Relaxed point defects in GaAsTe (Pnma)

Each is one defect in a periodic cell, named by the atoms that it adds and removes. Nearby atoms may have rearranged, and its site needn't be the most stable one. Unless it was free, the lattice is the bulk crystal's, which may come from another functional.

One interstitial As atom (As17Ga16Te16, charge +2, atomic moments summing to 0.6 μB), loosely relaxed in r2SCAN+rVV10:
49
Lattice="7.2611 -7.8855 0 7.2611 7.8855 0 0 0 11.5467" pbc="T T T"
Ga 8.347 -3.017 0.347
As 10.748 -2.961 0.719
Ga 1.164 0.98 0.662
As 3.595 -2.986 0.836
As 3.588 1.005 0.801
As 10.89 0.977 0.804
Ga 8.426 4.936 0.768
Ga 8.47 0.988 0.858
Te 6.923 -4.913 1.562
Te 6.987 6.929 1.747
Te 7.045 -1.073 1.794
Te 6.994 2.958 1.819
As 8.595 -2.893 3.328
Te 10.657 2.911 3.948
Te 3.364 -0.941 3.964
Te 10.707 -0.917 4.029
Te 3.377 2.954 4.067
As 7.345 -6.895 4.95
As 7.259 1.024 4.925
As 7.261 4.936 4.923
Ga 4.66 -2.955 4.979
Ga 4.844 4.942 5.039
Ga 4.845 0.913 5.109
Ga 12.187 1.052 5.076
As 7.099 -2.942 5.275
Ga 2.416 -0.967 6.539
Ga 9.682 2.951 6.509
Ga 9.769 -4.911 6.642
Ga 9.751 -0.927 6.568
As 7.259 2.971 6.583
As 7.26 6.887 6.586
As 7.339 -5.055 6.707
As 7.313 -0.831 6.694
Te 3.836 -2.95 7.544
Te 11.159 -2.905 7.597
Te 3.878 0.964 7.626
Te 11.151 1.044 7.589
Te 7.31 -3.013 9.469
Te 7.453 -6.959 9.655
Te 7.51 0.954 9.844
Te 7.482 4.893 9.76
Ga 5.923 -5.013 10.566
Ga 6.003 -1.033 10.595
As 3.628 2.924 10.645
As 3.605 -1.007 10.748
As 10.857 -0.959 10.66
As 10.762 2.951 10.709
Ga 13.283 -1.033 10.751
Ga 6.049 2.948 10.821

One interstitial Te atom (As16Ga16Te17, charge +2), relaxed in r2SCAN+rVV10:
49
Lattice="7.2611 -7.8855 0 7.2611 7.8855 0 0 0 11.5467" pbc="T T T"
As 3.454 0.995 0.545
As 10.685 -2.915 0.55
As 3.73 -2.857 0.671
Ga 8.266 -2.894 0.705
Ga 8.56 0.949 0.683
Ga 1.041 1.012 0.71
As 10.964 0.954 0.671
Ga 8.582 5.038 0.764
Te 5.536 3.029 1.639
Te 6.917 -4.89 1.741
Te 6.951 -0.848 1.75
Te 6.988 6.871 1.791
Te 8.174 2.96 2.36
Te 3.413 -0.958 3.971
Te 10.686 -0.933 3.971
Te 10.961 3.018 4.037
Te 3.197 3.018 4.129
As 7.326 -6.876 5.007
As 7.332 -2.888 5.027
As 7.208 1.032 4.978
Ga 4.763 1.073 5.012
Ga 4.768 4.943 5.04
As 7.202 4.982 4.971
Ga 4.935 -2.806 5.086
Ga 12.188 0.946 5.058
Ga 2.447 -0.949 6.532
Ga 9.708 -0.915 6.521
Ga 9.766 3.001 6.48
As 7.34 3.013 6.576
As 7.283 6.928 6.635
As 7.206 -4.888 6.656
Ga 9.629 -4.88 6.681
As 7.297 -0.905 6.657
Te 3.862 -2.902 7.593
Te 11.1 -2.888 7.602
Te 3.873 1.025 7.58
Te 11.131 1.03 7.581
Te 7.443 -6.896 9.661
Te 7.438 -2.904 9.665
Te 7.47 1.101 9.774
Te 7.525 4.851 9.837
As 3.364 2.968 10.398
As 3.656 -0.991 10.519
As 10.993 -0.952 10.565
Ga 5.817 2.989 10.563
As 10.898 2.988 10.639
Ga 6.05 -4.905 10.69
Ga 6.064 -0.909 10.724
Ga 13.397 -1.01 10.75

One interstitial Te atom (As16Ga16Te17, charge +4), loosely relaxed in r2SCAN+rVV10:
49
Lattice="7.2611 -7.8855 0 7.2611 7.8855 0 0 0 11.5467" pbc="T T T"
As 10.743 -2.954 0.425
Ga 8.635 0.791 0.577
Ga 1.305 1.174 0.562
Ga 8.549 4.981 0.63
Ga 8.3 -2.953 0.745
As 3.695 -2.917 0.785
As 3.696 0.964 0.819
As 11.012 1.067 0.85
Te 7.149 2.934 1.645
Te 7.131 6.985 1.653
Te 7.033 -4.96 1.78
Te 7.049 -0.915 1.781
Te 5.113 4.876 2.598
Te 3.357 -1.028 3.969
Te 10.622 2.903 3.993
Te 10.642 -1.071 4.132
Te 3.37 2.992 4.122
As 7.248 -2.983 4.895
Ga 4.841 0.923 4.933
As 7.264 0.972 4.93
As 7.283 -6.945 4.962
Ga 4.811 -3.002 4.997
Ga 12.119 0.982 5.006
As 7.086 4.897 5.14
Ga 4.705 4.934 5.652
Ga 2.448 -1.019 6.526
As 7.142 -1.026 6.532
Ga 9.679 2.969 6.536
As 7.236 -4.929 6.557
As 7.254 2.846 6.681
As 7.279 6.953 6.703
Ga 9.621 -4.957 6.86
Ga 9.537 -0.957 6.86
Te 3.924 0.967 7.524
Te 3.878 -2.978 7.559
Te 11.137 0.982 7.563
Te 10.883 -2.936 7.994
Te 7.532 -6.834 9.631
Te 7.568 4.945 9.639
Te 7.477 -2.952 9.735
Te 7.61 0.946 9.659
As 11.017 -0.797 10.633
As 3.775 2.806 10.6
As 3.668 -0.953 10.672
Ga 13.453 -0.951 10.659
Ga 6.087 -0.941 10.739
Ga 6.212 2.948 10.651
As 10.917 2.997 10.697
Ga 6.066 -4.927 10.753

One interstitial Te atom (As16Ga16Te17, charge -2), relaxed in r2SCAN+rVV10:
49
Lattice="7.2611 -7.8855 0 7.2611 7.8855 0 0 0 11.5467" pbc="T T T"
Ga 8.502 -2.869 0.714
As 3.996 0.964 0.841
Ga 1.576 1.084 0.818
Ga 8.69 4.957 0.825
Ga 8.809 0.929 0.862
As 11.233 1.043 0.947
As 3.861 -2.952 0.951
Te 7.223 -4.906 1.793
Te 7.129 -0.918 1.815
Te 7.348 2.881 1.797
Te 7.349 7.047 1.79
Te 4.808 4.917 1.865
Te 3.334 -1.045 3.883
Te 10.546 2.951 3.918
Te 10.353 -1.026 4.148
Te 3.09 2.883 4.169
As 7.05 -6.909 4.977
Ga 4.708 -2.993 5.032
Ga 11.883 0.942 5.028
As 7.048 0.968 4.991
As 6.956 4.912 4.974
As 7.129 -2.973 5.082
Ga 4.624 0.947 5.069
Ga 4.523 4.884 5.151
Ga 2.252 -0.978 6.391
Ga 9.512 2.972 6.433
As 7.091 2.946 6.629
As 7.083 6.873 6.609
As 7.043 -4.991 6.702
Ga 9.494 -5.025 6.708
As 7.044 -0.967 6.715
Ga 9.486 -0.928 6.689
Te 3.644 -2.947 7.509
Te 3.72 0.853 7.609
Te 10.975 1.088 7.553
Te 10.868 -2.964 7.708
Te 7.425 -2.964 9.631
Te 7.818 -6.826 9.812
Te 7.849 0.904 9.828
Te 7.719 4.934 9.82
As 4.049 2.42 10.428
As 11.289 -0.436 10.531
Ga 6.235 -4.966 10.827
Ga 6.226 -0.938 10.796
Ga 13.616 -0.913 10.842
Ga 6.342 2.878 10.83
As 3.809 -1.034 10.861
As 11.08 2.977 10.891
As 10.719 -2.835 11.3

One interstitial Te atom (As16Ga16Te17, charge +1, atomic moments summing to 0.6 μB), loosely relaxed in r2SCAN+rVV10:
49
Lattice="7.2611 -7.8855 0 7.2611 7.8855 0 0 0 11.5467" pbc="T T T"
As 10.684 -2.901 0.603
As 3.41 1.009 0.573
Ga 8.274 -2.881 0.676
As 3.726 -2.842 0.684
Ga 8.576 0.943 0.68
As 10.977 0.941 0.676
Ga 1.004 1.017 0.682
Ga 8.578 5.064 0.752
Te 6.931 -4.872 1.738
Te 6.953 -0.86 1.734
Te 5.589 2.941 1.693
Te 6.96 6.883 1.771
Te 8.216 2.977 2.326
Te 3.43 -0.963 3.977
Te 10.685 -0.935 3.97
Te 11.011 3.009 4.022
Te 3.218 3.001 4.133
As 7.22 4.993 4.948
As 7.34 -6.894 5.009
As 7.345 -2.876 5.02
As 7.225 1.015 4.957
Ga 4.782 1.059 5.036
Ga 4.782 4.94 5.028
Ga 4.951 -2.814 5.091
Ga 12.203 0.93 5.061
Ga 9.774 2.999 6.44
Ga 2.456 -0.958 6.535
Ga 9.729 -0.912 6.525
As 7.227 -4.89 6.649
As 7.344 3.01 6.556
As 7.291 6.906 6.643
Ga 9.647 -4.878 6.673
As 7.313 -0.901 6.656
Te 3.869 -2.916 7.582
Te 11.123 -2.892 7.587
Te 3.863 1.022 7.592
Te 11.148 1.041 7.565
Te 7.384 -6.901 9.66
Te 7.392 -2.892 9.659
Te 7.466 1.121 9.783
Te 7.492 4.854 9.845
As 3.631 -0.958 10.529
As 3.359 3.003 10.453
As 10.923 -0.963 10.551
Ga 5.813 2.99 10.628
As 10.871 2.995 10.644
Ga 6.021 -4.894 10.697
Ga 13.332 -1.023 10.738
Ga 6.043 -0.886 10.71

One interstitial Te atom (As16Ga16Te17, charge +3, atomic moments summing to 0.6 μB), relaxed in r2SCAN+rVV10:
49
Lattice="7.2611 -7.8855 0 7.2611 7.8855 0 0 0 11.5467" pbc="T T T"
As 10.75 -2.956 0.313
Ga 8.68 0.85 0.625
Ga 1.334 1.134 0.579
Ga 8.323 -2.956 0.716
Ga 8.595 4.921 0.66
As 3.739 -2.942 0.813
As 3.73 0.949 0.834
As 11.084 0.996 0.78
Te 7.139 6.927 1.625
Te 7.276 2.856 1.694
Te 7.068 -4.972 1.761
Te 7.109 -0.937 1.79
Te 5.016 4.915 2.437
Te 3.345 -1.016 3.963
Te 10.607 2.913 4.038
Te 3.349 3.011 4.065
Te 10.494 -0.993 4.28
As 7.215 -2.945 4.949
Ga 4.815 0.952 4.928
As 7.205 -6.942 4.975
Ga 4.787 -2.984 5.016
As 7.232 0.978 4.979
Ga 12.048 0.982 5.119
As 7.06 4.915 5.102
Ga 4.66 4.981 5.528
Ga 2.409 -0.995 6.51
As 7.21 -4.929 6.576
As 7.094 -0.996 6.616
Ga 9.631 3.001 6.576
As 7.202 2.896 6.686
As 7.245 6.933 6.693
Ga 9.602 -4.914 6.796
Ga 9.512 -0.913 6.837
Te 3.877 0.997 7.501
Te 3.843 -2.941 7.569
Te 11.073 1.035 7.681
Te 10.894 -2.923 7.924
Te 7.6 -6.854 9.633
Te 7.49 -2.958 9.709
Te 7.63 0.918 9.681
Te 7.62 4.877 9.663
As 11.08 -0.78 10.517
Ga 13.508 -0.993 10.604
As 3.815 2.753 10.572
Ga 6.111 -4.952 10.731
As 3.709 -0.977 10.705
Ga 6.251 2.895 10.726
As 10.962 2.99 10.701
Ga 6.126 -0.953 10.771

One interstitial Te atom (As16Ga16Te17, charge -1, atomic moments summing to 0.6 μB), loosely relaxed in r2SCAN+rVV10:
49
Lattice="7.2611 -7.8855 0 7.2611 7.8855 0 0 0 11.5467" pbc="T T T"
Ga 8.473 -2.904 0.648
Ga 1.571 1.076 0.748
Ga 8.819 0.939 0.778
As 3.993 0.998 0.819
Ga 8.707 4.963 0.81
As 3.871 -2.941 0.94
As 11.241 1 0.868
Te 7.354 7.05 1.74
Te 7.229 -4.909 1.758
Te 7.185 -0.935 1.771
Te 7.364 2.88 1.753
Te 4.891 4.94 1.99
Te 3.296 -1.032 3.932
Te 10.556 2.931 3.938
Te 10.338 -1.017 4.215
Te 3.079 2.902 4.22
As 7.051 -6.914 5.012
Ga 4.704 -2.99 5.023
As 7.049 0.96 5.003
As 6.935 4.915 4.992
As 7.124 -2.974 5.089
Ga 11.888 0.936 5.061
Ga 4.628 0.958 5.066
Ga 4.511 4.893 5.219
Ga 9.506 2.964 6.447
Ga 2.253 -1.009 6.451
As 7.086 2.943 6.638
As 7.089 6.875 6.645
As 7.021 -4.982 6.721
Ga 9.465 -5.013 6.742
As 7.017 -0.972 6.721
Ga 9.458 -0.934 6.742
Te 3.663 -2.973 7.516
Te 3.715 0.872 7.602
Te 10.959 1.078 7.585
Te 10.855 -2.966 7.754
Te 7.448 -2.958 9.627
Te 7.795 -6.831 9.754
Te 7.788 0.928 9.77
Te 7.761 4.933 9.792
As 4.012 2.561 10.44
As 11.276 -0.545 10.476
Ga 6.23 -4.972 10.786
As 3.809 -1.014 10.825
Ga 6.224 -0.933 10.776
Ga 13.638 -0.927 10.776
Ga 6.367 2.916 10.793
As 11.075 2.989 10.848
As 10.79 -2.901 11.473

Ga in place of one As atom (As15Ga17Te16, charge -2), relaxed in r2SCAN+rVV10:
48
Lattice="7.2611 -7.8855 0 7.2611 7.8855 0 0 0 11.5467" pbc="T T T"
Ga 8.446 -2.953 0.794
Ga 1.177 0.989 0.779
Ga 8.461 0.994 0.776
As 10.889 0.991 0.835
Ga 8.45 4.939 0.779
As 3.616 -2.955 0.864
As 10.876 -2.954 0.887
As 3.604 0.982 0.869
Te 7.027 -4.929 1.839
Te 7.034 -0.966 1.839
Te 7.054 2.964 1.85
Te 7.029 6.911 1.837
Te 10.651 -0.99 3.943
Te 3.417 -1.017 3.99
Te 10.634 2.937 3.951
Te 3.423 2.963 3.987
Ga 7.646 -6.898 4.765
As 7.228 0.986 4.95
Ga 12.387 0.985 4.92
Ga 4.838 -3.005 4.98
As 7.267 -2.958 4.97
Ga 4.797 0.972 5.029
As 7.279 4.93 4.98
Ga 4.851 4.952 4.971
Ga 9.653 -4.876 6.538
Ga 2.39 -1.029 6.542
Ga 9.73 -0.94 6.468
Ga 9.723 2.921 6.482
As 7.271 -4.834 6.603
As 7.297 -0.971 6.572
As 7.29 2.937 6.579
As 7.27 6.818 6.6
Te 3.893 -2.986 7.537
Te 11.163 -2.914 7.523
Te 3.809 0.992 7.555
Te 11.112 0.99 7.569
Te 7.46 -6.906 9.777
Te 7.507 -2.947 9.804
Te 7.455 0.985 9.801
Te 7.482 4.911 9.798
As 10.895 -1.001 10.745
As 10.896 2.974 10.728
Ga 6.065 -4.916 10.835
As 3.638 -0.985 10.75
Ga 13.321 -0.997 10.842
As 3.635 2.963 10.771
Ga 6.062 -0.995 10.856
Ga 6.057 2.963 10.874

Ga in place of one As atom (As15Ga17Te16, charge -1, atomic moments summing to 0.5 μB), relaxed in r2SCAN+rVV10:
48
Lattice="7.2611 -7.8855 0 7.2611 7.8855 0 0 0 11.5467" pbc="T T T"
Ga 8.455 -2.951 0.808
Ga 1.199 0.989 0.769
As 3.623 0.981 0.83
Ga 8.45 0.993 0.772
Ga 8.458 4.935 0.805
As 10.885 -2.961 0.875
As 3.625 -2.95 0.856
As 10.877 0.988 0.86
Te 7.024 -0.969 1.827
Te 7.034 2.961 1.834
Te 7.054 -4.936 1.853
Te 7.063 6.92 1.87
Te 10.593 -1.037 3.912
Te 10.583 2.984 3.93
Te 3.445 -0.99 3.978
Te 3.448 2.948 3.97
Ga 12.125 0.979 4.803
As 7.282 -2.95 4.94
As 7.276 0.988 4.949
As 7.293 4.922 4.942
Ga 4.849 -3.003 4.972
Ga 4.851 0.981 5.02
Ga 4.861 4.957 4.957
Ga 7.294 -6.903 5.075
Ga 9.726 -4.888 6.517
Ga 2.463 -1.014 6.523
Ga 9.726 -0.967 6.485
Ga 9.717 2.953 6.5
As 7.335 -4.809 6.612
As 7.297 -0.982 6.569
As 7.288 2.956 6.576
As 7.334 6.787 6.612
Te 3.924 -2.98 7.532
Te 11.193 -2.916 7.517
Te 11.125 0.993 7.513
Te 3.86 0.994 7.553
Te 7.457 -6.91 9.785
Te 7.506 -2.959 9.821
Te 7.468 0.983 9.788
Te 7.488 4.922 9.826
As 3.637 -0.994 10.728
As 3.636 2.969 10.743
As 10.903 2.962 10.748
Ga 6.061 -0.995 10.837
As 10.907 -0.991 10.762
Ga 6.057 2.957 10.848
Ga 6.067 -4.927 10.851
Ga 13.328 -0.992 10.875

Ga in place of one Te atom (As16Ga17Te15, charge +1), relaxed in r2SCAN+rVV10:
48
Lattice="7.2611 -7.8855 0 7.2611 7.8855 0 0 0 11.5467" pbc="T T T"
Ga 8.376 -3.009 0.703
Ga 8.427 4.873 0.679
As 3.586 -3.01 0.79
As 3.671 0.941 0.844
Ga 8.436 0.95 0.756
As 10.862 0.94 0.801
As 10.781 -3.032 0.877
Ga 1.3 0.946 1.189
Te 6.896 -5.026 1.523
Te 6.949 6.877 1.559
Te 6.992 -1.038 1.783
Te 7.013 2.945 1.795
Te 10.738 -0.965 4.028
Te 3.482 -0.942 4.067
Te 3.513 3.002 4.058
Te 10.708 3.011 4.051
As 7.305 -6.825 4.939
As 7.321 -2.926 4.989
As 7.365 1.046 4.965
Ga 12.132 1.026 5.034
Ga 4.9 -2.925 5.099
Ga 4.947 1.03 5.064
Ga 4.891 4.988 5.144
As 7.316 5.053 5.167
As 7.377 -4.948 6.638
Ga 9.805 -4.919 6.581
Ga 9.752 -1.004 6.553
Ga 2.595 -0.861 6.614
As 7.334 -0.927 6.619
Ga 9.771 3.064 6.59
As 7.347 2.98 6.698
As 7.431 7.182 6.727
Te 11.187 1.008 7.609
Te 4.027 1.069 7.646
Te 3.923 -2.887 7.653
Te 11.155 -2.918 7.663
Ga 13.715 0.804 8.991
Te 7.479 -2.935 9.688
Te 7.471 4.795 9.696
Te 7.446 0.938 9.785
Ga 6.052 -5.04 10.366
Ga 13.232 -1.056 10.485
As 3.57 -1.015 10.716
As 10.835 2.903 10.692
As 10.783 -1.09 10.774
Ga 6.013 -1.037 10.787
As 3.557 2.913 10.753
Ga 6.006 2.91 10.802

Ga in place of one Te atom (As16Ga17Te15, charge +3), relaxed in r2SCAN+rVV10:
48
Lattice="7.2611 -7.8855 0 7.2611 7.8855 0 0 0 11.5467" pbc="T T T"
Ga 8.453 -2.92 0.614
Ga 8.454 4.91 0.645
As 3.617 -2.974 0.778
As 10.873 -2.934 0.763
As 3.779 0.988 0.795
Ga 8.381 0.995 0.783
As 10.806 0.991 0.872
Ga 1.431 0.992 1.245
Te 7.045 -4.944 1.644
Te 7.028 6.939 1.653
Te 6.995 -1.038 1.756
Te 6.984 3.021 1.757
Te 10.677 -1.038 4.018
Te 10.674 2.98 4.016
Te 3.47 -0.99 4.063
Te 3.496 2.941 4.061
As 7.246 -6.903 4.912
As 7.348 0.979 5.017
Ga 12.058 0.971 4.994
Ga 4.84 -2.983 5.131
As 7.266 -3.001 5.126
Ga 4.932 0.971 5.067
Ga 4.852 4.941 5.138
As 7.274 4.978 5.153
Ga 9.738 -1.081 6.547
As 7.427 -5.11 6.646
Ga 9.858 -4.997 6.6
Ga 2.588 -0.902 6.614
Ga 9.741 3.048 6.555
As 7.327 -0.965 6.709
As 7.326 2.935 6.708
As 7.416 7.099 6.676
Te 11.137 0.99 7.575
Te 11.145 -2.968 7.68
Te 3.882 -2.932 7.676
Te 4.04 0.997 7.665
Ga 6.514 -6.864 8.616
Te 7.419 -3.069 9.656
Te 7.438 5.031 9.665
Te 7.469 0.973 9.756
Ga 6.012 -5.076 10.69
As 3.577 -0.988 10.688
Ga 6.017 -1.028 10.743
As 10.798 -0.909 10.71
Ga 13.241 -0.911 10.714
As 10.823 2.89 10.72
As 3.575 2.957 10.681
Ga 6.021 2.983 10.74

Ga in place of one Te atom (As16Ga17Te15, charge -1), relaxed in r2SCAN+rVV10:
48
Lattice="7.2611 -7.8855 0 7.2611 7.8855 0 0 0 11.5467" pbc="T T T"
Ga 1.362 0.916 0.569
Ga 8.383 -3.075 0.697
Ga 8.476 0.981 0.748
As 10.896 0.994 0.735
Ga 8.434 4.989 0.748
As 3.604 -2.97 0.803
As 10.797 -2.99 0.86
As 3.759 0.979 0.899
Te 6.945 -5.066 1.535
Te 7.044 6.942 1.739
Te 7.079 -1.03 1.781
Te 7.079 2.971 1.811
Te 3.438 -0.996 4.004
Te 10.696 -0.979 4.004
Te 10.678 2.948 4.012
Te 3.417 2.964 4.01
As 7.263 -6.883 4.965
As 7.258 -3.003 4.98
Ga 4.842 0.991 5.041
As 7.263 1.003 4.95
As 7.267 4.98 5.024
Ga 4.837 -2.973 5.062
Ga 12.102 0.989 5.07
Ga 4.841 4.936 5.063
Ga 2.46 -0.954 6.537
Ga 9.694 -0.982 6.536
Ga 9.716 -4.929 6.552
As 7.27 -0.984 6.601
As 7.269 2.96 6.638
Ga 9.693 2.956 6.551
As 7.296 -4.965 6.664
As 7.303 6.98 6.672
Te 3.838 -2.943 7.587
Te 11.119 -2.948 7.591
Te 3.882 0.999 7.599
Te 11.108 0.986 7.606
Te 7.504 -2.895 9.667
Te 7.481 4.929 9.746
Te 7.476 1.005 9.767
Ga 7.299 -6.898 10.059
Ga 5.966 -4.935 10.382
Ga 13.225 -0.931 10.633
As 10.792 -1.077 10.734
As 10.79 3.013 10.656
As 3.691 -0.961 10.759
Ga 6.111 -0.993 10.79
As 3.675 2.928 10.778
Ga 6.096 2.997 10.817

Ga in place of one Te atom (As16Ga17Te15, charge -3), loosely relaxed in r2SCAN+rVV10:
48
Lattice="7.2611 -7.8855 0 7.2611 7.8855 0 0 0 11.5467" pbc="T T T"
Ga 1.227 0.896 0.189
Ga 8.378 -3.089 0.731
Ga 8.417 0.97 0.691
Ga 8.396 4.954 0.715
As 3.579 -2.988 0.82
As 3.608 0.964 0.819
As 10.835 0.977 0.789
As 10.802 -3.012 0.856
Te 6.998 -5.124 1.558
Te 6.982 2.93 1.717
Te 7.1 6.963 1.728
Te 7.058 -1.035 1.792
Te 10.852 -0.991 4.003
Te 10.717 2.943 4.022
Te 3.272 -0.965 4.124
Te 3.434 2.982 4.052
As 7.208 -2.929 4.928
As 7.26 0.915 4.933
As 7.408 4.677 4.853
Ga 5.072 4.918 5.047
Ga 4.775 -2.913 5.091
Ga 4.826 0.968 5.065
Ga 12.151 1.025 5.137
As 7.299 -6.765 5.29
Ga 9.757 -1.018 6.478
As 7.275 2.899 6.52
Ga 9.677 2.949 6.549
Ga 9.757 -4.857 6.586
As 7.319 -1.008 6.554
As 7.31 -4.728 6.707
Ga 2.282 -0.915 6.692
As 7.26 7.533 7.314
Te 3.773 -2.93 7.617
Te 11.224 -2.912 7.582
Te 3.916 1.038 7.617
Te 11.054 0.984 7.632
Ga 7.339 -6.999 9.505
Te 7.508 -2.943 9.725
Te 7.441 0.944 9.71
Te 7.459 4.901 9.73
Ga 6.059 -5.133 10.425
As 3.682 -1.013 10.736
Ga 13.276 -0.836 10.663
As 3.639 2.937 10.72
Ga 6.065 2.955 10.747
As 10.859 2.972 10.693
As 10.825 -1.074 10.767
Ga 6.098 -1.044 10.811

Ga in place of one Te atom (As16Ga17Te15, charge +2, atomic moments summing to 0.6 μB), relaxed in r2SCAN+rVV10:
48
Lattice="7.2611 -7.8855 0 7.2611 7.8855 0 0 0 11.5467" pbc="T T T"
Ga 8.446 4.911 0.648
Ga 8.453 -2.94 0.656
As 3.608 -2.977 0.794
As 10.865 -2.966 0.808
As 3.745 0.975 0.832
Ga 8.431 0.993 0.781
As 10.859 0.976 0.829
Ga 1.383 0.981 1.22
Te 7.001 -4.958 1.582
Te 6.987 6.934 1.56
Te 7.023 -1.026 1.782
Te 7.014 3.004 1.779
Te 10.691 -1.02 4.027
Te 10.678 2.979 4.037
Te 3.456 -0.984 4.064
Te 3.477 2.95 4.061
As 7.254 -6.89 4.929
As 7.335 1.001 4.991
Ga 12.075 0.98 5.022
Ga 4.851 -2.969 5.122
As 7.274 -2.982 5.08
Ga 4.917 0.982 5.067
Ga 4.851 4.939 5.141
As 7.275 4.991 5.151
Ga 9.808 -4.984 6.598
Ga 9.725 -1.059 6.551
Ga 2.565 -0.901 6.614
Ga 9.739 3.042 6.576
As 7.379 -5.08 6.668
As 7.31 -0.956 6.669
As 7.317 2.946 6.702
As 7.396 7.111 6.698
Te 11.141 0.987 7.601
Te 11.126 -2.962 7.67
Te 3.885 -2.922 7.667
Te 4.016 1.01 7.657
Ga 6.474 -6.923 8.799
Te 7.467 -2.975 9.668
Te 7.473 4.909 9.659
Te 7.48 0.969 9.781
Ga 6.044 -5.025 10.545
Ga 13.287 -0.921 10.524
As 3.601 -0.99 10.713
As 10.823 -0.987 10.726
As 3.589 2.939 10.72
As 10.842 2.917 10.713
Ga 6.041 -1.014 10.779
Ga 6.034 2.96 10.77

Ga in place of one Te atom (As16Ga17Te15, charge -2, atomic moments summing to 0.6 μB), loosely relaxed in r2SCAN+rVV10:
48
Lattice="7.2611 -7.8855 0 7.2611 7.8855 0 0 0 11.5467" pbc="T T T"
Ga 1.244 0.846 0.175
Ga 8.375 -3.111 0.68
Ga 8.427 4.96 0.71
As 3.607 -2.99 0.788
As 3.617 0.938 0.81
Ga 8.437 0.949 0.752
As 10.855 0.981 0.788
As 10.789 -3.013 0.868
Te 6.992 -5.158 1.451
Te 7.086 6.944 1.716
Te 7.036 -1.075 1.76
Te 7.041 2.958 1.804
Te 10.843 -0.961 4.011
Te 10.746 2.957 4.022
Te 3.402 2.973 4.062
Te 3.25 -0.973 4.154
As 7.344 4.68 4.827
As 7.241 0.887 4.874
As 7.208 -2.922 4.982
Ga 4.973 4.91 5.043
Ga 4.776 -2.901 5.134
Ga 4.809 0.964 5.061
Ga 12.161 1.034 5.162
As 7.312 -6.74 5.28
Ga 9.757 -0.991 6.503
As 7.262 2.858 6.471
Ga 9.677 2.94 6.527
Ga 9.756 -4.851 6.63
As 7.32 -0.971 6.578
Ga 2.354 -0.861 6.75
As 7.314 -4.73 6.763
As 7.298 7.5 7.242
Te 3.746 -2.941 7.649
Te 11.251 -2.887 7.585
Te 3.966 1.067 7.64
Te 11.062 1.005 7.652
Ga 7.349 -7.008 9.462
Te 7.512 -2.957 9.671
Te 7.44 4.913 9.744
Te 7.47 0.982 9.763
Ga 6.014 -5.139 10.36
As 3.694 -1.017 10.7
Ga 13.252 -0.821 10.679
As 3.651 2.932 10.741
As 10.824 2.958 10.674
As 10.796 -1.07 10.774
Ga 6.11 -1.043 10.76
Ga 6.066 2.968 10.796

As in place of one Ga atom (As17Ga15Te16, charge +2), relaxed in r2SCAN+rVV10:
48
Lattice="7.2611 -7.8855 0 7.2611 7.8855 0 0 0 11.5467" pbc="T T T"
Ga 8.487 -2.887 0.699
As 1.135 0.974 0.669
Ga 8.496 4.862 0.683
As 3.649 -2.978 0.82
As 10.905 -2.922 0.834
Ga 8.483 0.985 0.768
As 10.912 0.991 0.829
As 3.603 0.973 0.857
Te 7.073 -4.922 1.749
Te 7.06 6.876 1.747
Te 7.015 -0.986 1.799
Te 7.051 2.97 1.836
Te 3.411 -0.991 3.997
Te 10.641 -0.994 4
Te 3.429 2.972 3.998
Te 10.655 2.97 3.991
As 7.21 -6.892 4.932
As 7.271 0.977 4.945
As 7.24 -2.96 5.003
Ga 4.848 0.988 5.014
Ga 12.041 0.989 5.031
As 7.232 4.96 5.013
Ga 4.812 -2.959 5.062
Ga 4.809 4.953 5.07
Ga 9.737 -4.936 6.538
Ga 2.473 -0.942 6.539
Ga 9.685 2.97 6.539
As 7.308 -4.972 6.59
As 7.258 -0.967 6.623
Ga 9.682 -0.98 6.554
As 7.26 2.951 6.602
As 7.306 6.995 6.615
Te 3.826 -2.939 7.597
Te 11.098 -2.946 7.608
Te 3.916 1.007 7.574
Te 11.11 0.999 7.578
Te 7.485 -6.935 9.638
Te 7.488 -2.932 9.723
Te 7.452 4.857 9.726
Te 7.509 0.979 9.773
Ga 6.049 -4.904 10.698
As 3.619 -0.977 10.727
As 10.891 -0.969 10.706
Ga 13.305 -1.046 10.706
As 10.893 2.94 10.697
Ga 6.064 -0.968 10.795
As 3.631 2.944 10.763
Ga 6.068 2.897 10.848

As in place of one Ga atom (As17Ga15Te16, charge -2), loosely relaxed in r2SCAN+rVV10:
48
Lattice="7.2611 -7.8855 0 7.2611 7.8855 0 0 0 11.5467" pbc="T T T"
Ga 8.506 1.038 0.719
Ga 8.53 5.008 0.738
As 3.727 -2.958 0.796
Ga 8.476 -2.989 0.815
As 10.936 -2.984 0.847
As 3.944 0.944 0.845
As 10.939 1.005 0.81
Te 7.065 3.018 1.742
Te 6.772 -4.779 1.796
Te 7.088 -0.937 1.75
Te 7.019 6.981 1.757
As 1.562 1.11 1.855
Te 3.299 -1.027 3.928
Te 3.332 2.972 3.931
Te 10.585 -1.016 3.977
Te 10.567 2.95 3.99
As 7.203 -2.973 4.922
Ga 4.76 0.96 4.901
As 7.2 0.962 4.908
As 7.223 4.932 4.907
As 7.166 -6.908 4.952
Ga 4.776 -2.946 4.993
Ga 12 0.972 5.012
Ga 4.805 4.898 4.976
Ga 9.635 -4.942 6.505
Ga 2.356 -0.99 6.516
Ga 9.629 -1 6.518
Ga 9.601 2.945 6.524
As 7.209 -4.934 6.618
As 7.203 -1.01 6.574
As 7.176 2.939 6.554
As 7.194 6.861 6.608
Te 11.078 -2.968 7.525
Te 3.851 0.972 7.475
Te 3.775 -2.971 7.551
Te 11.024 0.978 7.566
Te 7.53 -6.921 9.579
Te 7.513 0.989 9.733
Te 7.519 4.952 9.719
Te 7.606 -3.003 9.756
Ga 6.19 -5.039 10.738
As 3.712 -0.961 10.726
As 10.97 -0.993 10.74
Ga 13.424 -0.886 10.731
As 10.998 2.963 10.683
Ga 6.142 -1.038 10.756
As 3.671 2.919 10.77
Ga 6.097 2.978 10.773
